Relaxed surfaces of CdCr2S3Se (Imm2)

Miller indices refer to the conventional cell with roughly a = 7.3 Å, b = 7.3 Å, c = 10.4 Å. A slab's termination, or an adsorbate's site, needn't be the most stable one. Unless it was free, the lattice is the bulk crystal's, which may come from another functional.

A (110) slab (8 Cd, 16 Cr, 24 S and 8 Se atoms, net moment 48 μB), relaxed in r2SCAN with the first 26 atoms held:
56
Lattice="7.363 0 0 0.0057 14.7261 0 0 0 24.7947" pbc="T T F"
S 7.32 1.623 10.948
S 7.324 5.752 10.925
S 7.323 8.986 10.948
S 7.326 13.115 10.925
Cr 1.775 0.001 11.087
Cr 5.515 0 11.062
Cr 1.777 7.364 11.087
Cr 5.518 7.363 11.062
Se 3.653 5.668 11.216
Se 3.656 13.031 11.216
S 3.651 1.551 11.283
S 3.654 8.914 11.283
Cd 7.292 3.69 12.397
Cd 7.294 11.053 12.397
S 2.068 7.329 13.512
S 2.071 14.692 13.512
Se 5.315 7.328 13.579
Se 5.318 14.691 13.579
Cr 3.617 1.842 13.707
Cr 3.618 5.464 13.732
Cr 3.619 9.205 13.707
Cr 3.621 12.827 13.732
S 1.995 3.66 13.846
S 1.998 11.023 13.846
S 5.229 3.658 13.869
S 5.232 11.021 13.869
Se 1.883 3.99 7.915
Cd 3.556 6.045 8.07
Se 1.546 11.067 8.133
S 5.981 3.667 8.283
S 5.812 11.089 8.302
S 5.711 0.036 8.633
Cr 0.011 5.545 8.644
S 5.666 7.269 8.576
S 1.506 7.461 8.645
Cr 7.303 12.963 8.646
S 1.58 0.008 8.655
Cr 7.327 1.7 8.664
Cr 7.277 9.331 8.656
Cd 3.859 3.365 9.621
Cd 3.685 10.904 9.598
Cd 0.227 7.226 15.142
Cd 0.118 14.599 15.193
S 3.596 2.095 16.132
Cr 5.439 3.627 16.142
Cr 1.776 3.655 16.15
Cr 1.764 11.044 16.131
S 3.699 5.333 16.211
S 3.553 9.403 16.161
Cr 5.365 11.039 16.152
S 3.55 12.596 16.167
S 7.275 12.433 16.455
Se 7.326 2.052 16.613
S 7.26 5.173 16.557
Cd 5.053 7.384 16.752
Se 7.05 9.22 16.85

A (100) slab (6 Cd, 12 Cr, 18 S and 6 Se atoms, net moment 36 μB), relaxed in r2SCAN:
42
Lattice="7.3428 0 0 0 10.4109 0 0 0 25.3647" pbc="T T F"
S 0 3.904 7.293
S 3.671 4.109 7.408
Cr 0 6.113 7.405
Se 2.128 1.383 8.794
Se 5.215 1.383 8.794
Cr 1.902 3.868 8.873
Cr 5.441 3.868 8.873
S 1.64 6.356 8.992
S 5.703 6.356 8.992
Cd 3.671 7.616 9.438
Cd 0 0.635 9.867
S 3.671 3.71 10.522
S 0 4.049 10.538
Cr 3.671 1.34 10.784
Cr 0 6.451 10.788
S 0 8.895 11.095
S 3.671 9.351 11.103
S 2.023 1.188 12.682
S 5.32 1.188 12.682
Cd 0 2.76 12.682
Cd 3.671 4.894 12.682
Se 1.683 6.597 12.682
Se 5.659 6.597 12.682
Cr 1.814 9.148 12.682
Cr 5.528 9.148 12.682
S 0 8.895 14.27
S 3.671 9.351 14.262
Cr 3.671 1.34 14.58
Cr 0 6.451 14.576
S 3.671 3.71 14.843
S 0 4.049 14.827
Cd 0 0.635 15.497
Cd 3.671 7.616 15.927
S 1.64 6.356 16.373
S 5.703 6.356 16.373
Cr 1.902 3.868 16.492
Cr 5.441 3.868 16.492
Se 2.128 1.383 16.571
Se 5.215 1.383 16.571
S 3.671 4.109 17.957
Cr 0 6.113 17.96
S 0 3.904 18.072

A (110) slab (4 Cd, 8 Cr, 12 S and 4 Se atoms, net moment 24 μB), relaxed in r2SCAN with the first 14 atoms held:
28
Lattice="7.363 0 0 -0.0028 7.363 0 0 0 23.6802" pbc="T T F"
Cd 3.846 3.804 9.794
S 1.608 7.321 10.925
S 5.737 7.32 10.948
Cr -0.001 1.775 11.087
Cr -0.002 5.515 11.062
Se 1.694 3.651 11.216
S 5.81 3.65 11.283
Cd 3.671 7.29 12.397
S 0.033 2.065 13.512
Se 0.033 5.312 13.579
Cr 1.897 3.616 13.732
Cr 5.52 3.616 13.707
S 3.702 1.994 13.846
S 3.703 5.228 13.869
Se 3.461 1.76 8.04
Cd 1.339 3.583 8.102
S 3.58 5.85 8.277
S 0.016 5.678 8.539
S 7.276 1.536 8.602
Cr 1.76 7.336 8.64
Cr 5.397 7.347 8.616
Cd 0.074 0.111 15.26
Cr 3.679 1.826 16.117
S 2.077 3.625 16.119
S 5.294 3.625 16.097
Cr 3.677 5.432 16.132
S 2.244 7.324 16.462
Se 5.277 7.325 16.679

A (001) slab (8 Cd, 16 Cr, 24 S and 8 Se atoms, net moment 48 μB), relaxed in r2SCAN with the first 26 atoms held:
56
Lattice="7.3861 0 0 0 14.6856 0 0 0 24.7909" pbc="T T F"
S 3.693 2.043 10.913
S 3.693 5.3 10.913
S 3.693 9.386 10.913
S 3.693 12.642 10.913
Cr 1.894 3.671 11.042
Cr 5.492 3.671 11.042
Cr 1.894 11.014 11.042
Cr 5.492 11.014 11.042
Se 0 2.006 11.161
Se 0 5.337 11.161
Se 0 9.348 11.161
Se 0 12.68 11.161
Cd 3.693 0 12.395
Cd 3.693 7.343 12.395
S 1.581 3.671 13.457
S 5.805 3.671 13.457
S 1.581 11.014 13.457
S 5.805 11.014 13.457
Cr 0 1.824 13.687
Cr 0 5.519 13.687
Cr 0 9.167 13.687
Cr 0 12.861 13.687
S 1.605 0 13.831
S 5.781 0 13.831
S 1.605 7.343 13.831
S 5.781 7.343 13.831
Cd 0 11.014 8.12
S 2.177 0.042 8.183
S 5.209 0.042 8.183
S 2.177 7.301 8.183
S 5.209 7.301 8.183
S 2.261 11.014 8.529
S 5.126 11.014 8.529
Cr 3.693 1.921 8.619
S 2.086 3.671 8.616
S 5.3 3.671 8.616
Cr 3.693 5.422 8.619
Cr 3.693 8.97 8.632
Cr 3.693 13.058 8.632
Cd 0 0.097 9.376
Cd 0 7.246 9.376
Cd 3.693 3.671 14.882
Cd 3.693 11.014 15.021
Cr 1.852 0.123 16.113
Cr 5.534 0.123 16.113
S 0 1.668 16.102
S 0 5.675 16.102
Cr 1.852 7.219 16.113
Cr 5.534 7.219 16.113
S 0 8.766 16.192
S 0 13.263 16.192
Se 3.693 1.676 16.553
Se 3.693 5.667 16.553
Se 3.693 8.902 16.577
Se 3.693 13.126 16.577
Cd 0 11.014 16.744

A (013) slab (8 Cd, 16 Cr, 24 S and 8 Se atoms, net moment 48 μB), relaxed in r2SCAN with the first 22 atoms held:
56
Lattice="7.3861 0 0 -3.693 12.1823 0 0 0 26.9302" pbc="T T F"
S -1.581 8.368 11.558
S 1.581 8.368 11.558
S 0 2.439 11.7
Se 3.693 2.299 11.908
Cd 3.693 12.141 12.167
Cr 1.799 3.856 12.512
Cr 5.587 3.856 12.512
Cr 0 9.94 12.555
Cd 3.693 7.821 12.715
S 0 5.383 13.091
Se 3.693 5.311 13.331
S -1.605 11.527 13.465
S 1.605 11.527 13.465
Cr 3.693 1.056 14.114
S 2.112 2.824 14.695
S 5.274 2.824 14.695
S 0 9.078 14.837
Se 3.693 8.938 15.045
Cd 0 6.597 15.304
Cr -1.799 10.495 15.649
Cr 1.799 10.495 15.649
Cr 3.693 4.396 15.692
S 2.022 10.805 7.409
S 1.267 1.772 8.301
S 5.548 2.172 8.323
Cr 6.813 0.251 8.367
S 3.749 8.124 8.466
Se 0.007 7.813 8.669
Cr 1.891 9.442 9.304
Cd 3.444 1.28 9.403
Cd 3.659 5.923 9.43
Cr -0.106 3.218 9.504
Cr -1.848 9.299 9.471
S 3.764 10.879 10.021
Se -0.02 10.907 10.203
S 1.581 4.854 10.297
S 5.765 4.929 10.353
Cr 0.015 6.635 10.922
Cd -0.016 2.519 16.04
S -0.018 12.037 16.255
Se 3.703 12.003 16.444
S 2.089 6.01 16.581
S 5.297 5.987 16.586
Cr 3.701 7.667 17.253
S -1.994 9.329 17.784
S 2.135 9.478 17.882
S 3.663 3.538 18.01
Cd 2.806 1.184 18.251
Se 0.025 3.394 18.459
Cr 3.965 10.918 18.606
Cr 5.493 5.043 18.698
Cr 1.909 5.065 18.689
Cd 0.105 8.491 18.866
S 3.706 6.492 19.365
S 1.477 0.021 19.911
Se -0.004 6.223 19.913

A (121) slab (8 Cd, 16 Cr, 24 S and 8 Se atoms, net moment 48 μB), relaxed in r2SCAN with the first 22 atoms held:
56
Lattice="7.363 0 0 -3.6556 12.2302 0 0 0 26.9403" pbc="T T F"
S 2.068 2.831 11.585
Se 5.315 2.802 11.645
S -0.037 9.168 11.708
Se 3.656 8.968 11.935
Cd -0.069 6.675 12.162
Cr -1.842 10.567 12.518
Cr 1.78 10.557 12.541
Cr 3.619 4.445 12.56
Cd 0.103 2.059 12.867
S -0.037 12.084 13.106
S 3.657 11.877 13.378
S 1.998 6.031 13.46
S 5.232 6.02 13.48
Cr 3.621 7.712 14.125
S 2.071 9.494 14.72
S 3.622 3.6 14.843
Se -2.045 9.464 14.78
Se -0.048 3.4 15.07
Cd 3.59 1.107 15.297
Cr 1.816 5 15.653
Cr 5.439 4.989 15.676
Cr 3.622 11.108 15.695
S 5.602 5.325 7.407
Se 1.312 8.442 8.166
Cr -0.643 6.912 8.384
S -1.892 8.807 8.428
S 0.033 2.675 8.479
Se 3.661 2.313 8.694
Cr 5.517 3.975 9.321
Cd -0.122 0.47 9.441
Cr 1.838 3.815 9.517
Cd 3.417 7.744 9.532
Cr -0.155 9.928 9.515
S 0.044 5.402 10.031
S 3.637 5.288 10.269
S 1.552 11.546 10.309
S -1.684 11.638 10.346
Cr 3.632 1.077 10.933
Cd 0.083 8.974 16.196
S 3.608 6.531 16.267
S -0.034 6.377 16.44
S 1.52 0.46 16.579
S 5.661 0.485 16.583
Cr -0.069 2.122 17.279
Se 1.723 3.797 17.9
S 5.768 3.974 17.905
S 3.61 10.253 18.008
Cd 2.803 7.89 18.268
Se -0.02 10.03 18.528
Cr 0.171 5.505 18.577
Cr -1.902 11.737 18.705
Cr 1.823 11.745 18.698
Cd 3.897 2.821 18.971
S -0.072 0.942 19.379
S 3.621 0.597 19.785
S 1.355 6.811 19.881

A (211) slab (8 Cd, 16 Cr, 24 S and 8 Se atoms, net moment 48 μB), relaxed in r2SCAN with the first 22 atoms held:
56
Lattice="7.363 0 0 -3.6641 12.191 0 0 0 26.9818" pbc="T T F"
Cr 0 1.095 11.23
Cr -1.843 7.165 11.288
Cr 1.897 7.177 11.311
Cd 3.674 3.271 11.679
S 0.033 5.68 11.774
S 3.702 5.758 12.107
Se -1.967 11.667 12.166
S 2.149 11.694 12.226
Cr 3.7 9.915 12.851
S -2.05 8.203 13.48
S 2.079 8.212 13.502
Se 0.035 1.986 13.593
S 3.706 2.034 13.891
Cd 0.187 4.54 13.959
Cr 5.522 0.508 14.433
Cr 3.702 6.629 14.375
Cr 1.9 0.519 14.456
Cd 0.012 8.804 14.824
S 3.735 11.213 14.919
Se 5.398 5.009 15.311
S 0.041 11.292 15.252
S 2.152 5.037 15.371
Se 3.704 2.841 6.89
S 1.464 9.031 7.024
S 0.018 3.166 7.593
Cd 3.988 5.079 7.921
Cr 1.842 1.718 8.237
Cr 5.564 1.735 8.241
Cr 0.264 7.69 8.28
S 3.724 0.229 8.501
Cd 2.888 10.04 8.701
S -0.022 0.221 8.927
Se 1.816 6.018 9.045
S -1.509 6.199 9.034
Cr 0.017 4.362 9.689
S 1.605 2.687 10.367
S 5.744 2.713 10.359
Se 0.041 8.699 10.483
S 3.69 8.706 10.726
Cd 0.167 11.386 10.707
Cr 3.718 3.289 16.044
S 2.068 1.598 16.623
S 5.285 1.502 16.66
Se 3.727 7.576 16.727
S 0.131 7.525 16.962
Cd 3.474 10.177 17.28
Cr -0.08 12.081 17.44
Cd -0.033 2.617 17.521
Cr 1.933 5.936 17.477
Cr -1.754 6.099 17.673
S 3.75 4.542 18.125
S 0.129 4.795 18.517
S -1.812 10.958 18.515
Cr -0.56 9.05 18.588
Se 1.389 10.622 18.773
S -1.613 7.442 19.596
